Computed properties of La2AlSi (Pmc21)

The starting structure is a guess, made by putting other elements into another crystal's structure, and relaxing or resizing it with learned potentials.

We optimised the atoms and lattice with plane-wave r2SCAN in our DFT code, keeping the symmetry. We then ran the hybrid HSE06 (our DFT code) and the hybrid HISS+SOC (our DFT code) on the result. For comparison we relaxed it with PBEsol (our DFT code).

Computing times, on virtual CPUs of a shared AMD EPYC server
Method | k-points | One run
r2SCAN (our DFT code) | 9×6×4 | 1.9 min on 1 CPU
r2SCAN (VASP) | 9×6×4 | not given
PBEsol (our DFT code) | 9×6×4 | 62 s on 1 CPU
OFR2 (VASP) | 9×6×4 | not given
r2SCAN+rVV10+SOC (our DFT code) | 9×6×4 | 2.1 min on 4 CPUs
HSE06 (our DFT code) | 9×6×4 | 82 s on 6 CPUs
HISS+SOC (our DFT code) | 9×6×4 | 5.8 min on 16 CPUs
One run is the wall time to compute the 8-atom cell from scratch, at fixed geometry with those k-points, plus any analysis of its bands, orbitals and charges, which differs between methods.

HSE06 tends to make a metal's bands too wide and its moments too large, so a GGA is often nearer to measurement. HISS+SOC tends to make a metal's bands too wide and its moments too large, so a GGA is often nearer to measurement. HISS is a doubly range-separated hybrid on PBE, with exact exchange only at middle range. The density of states is a broadened average over interpolated bands, and can be 20% or more from the value at the Fermi level itself.

Property | Method and value
Formation energy (eV/atom) | r2SCAN gives −0.649, PBEsol gives −0.579
Volume per atom (Å³) | r2SCAN gives 27.59, PBEsol gives 26.35
Bulk modulus (GPa) | PBEsol gives 60
Density of states at E_F (states/eV per atom) | r2SCAN gives 0.92, HSE06 gives 0.79, PBEsol gives 0.99, HISS+SOC gives 0.77
Shear modulus (GPa) | PBEsol gives 31
Debye temperature from elasticity (K) | PBEsol gives 269
Highest phonon at Γ (cm⁻¹) | PBEsol gives 332

It has no band gap in r2SCAN, and the states at the Fermi level are mainly La d. It has none in HSE06 or HISS+SOC either.

At 0 K, PBEsol finds no imaginary vibration at the zone centre.

data_La2AlSi
_symmetry_space_group_name_H-M 'Pmc21'
_symmetry_Int_Tables_number 26
_cell_length_a 4.162
_cell_length_b 6.147
_cell_length_c 8.626
_cell_angle_alpha 90
_cell_angle_beta 90
_cell_angle_gamma 90
loop_
_atom_site_label
_atom_site_fract_x
_atom_site_fract_y
_atom_site_fract_z
Al1 0 0.633 0.3488
Si1 0.5 0.1351 0.7858
La1 0 0.1298 0.5008
La2 0.5 0.3541 0.1404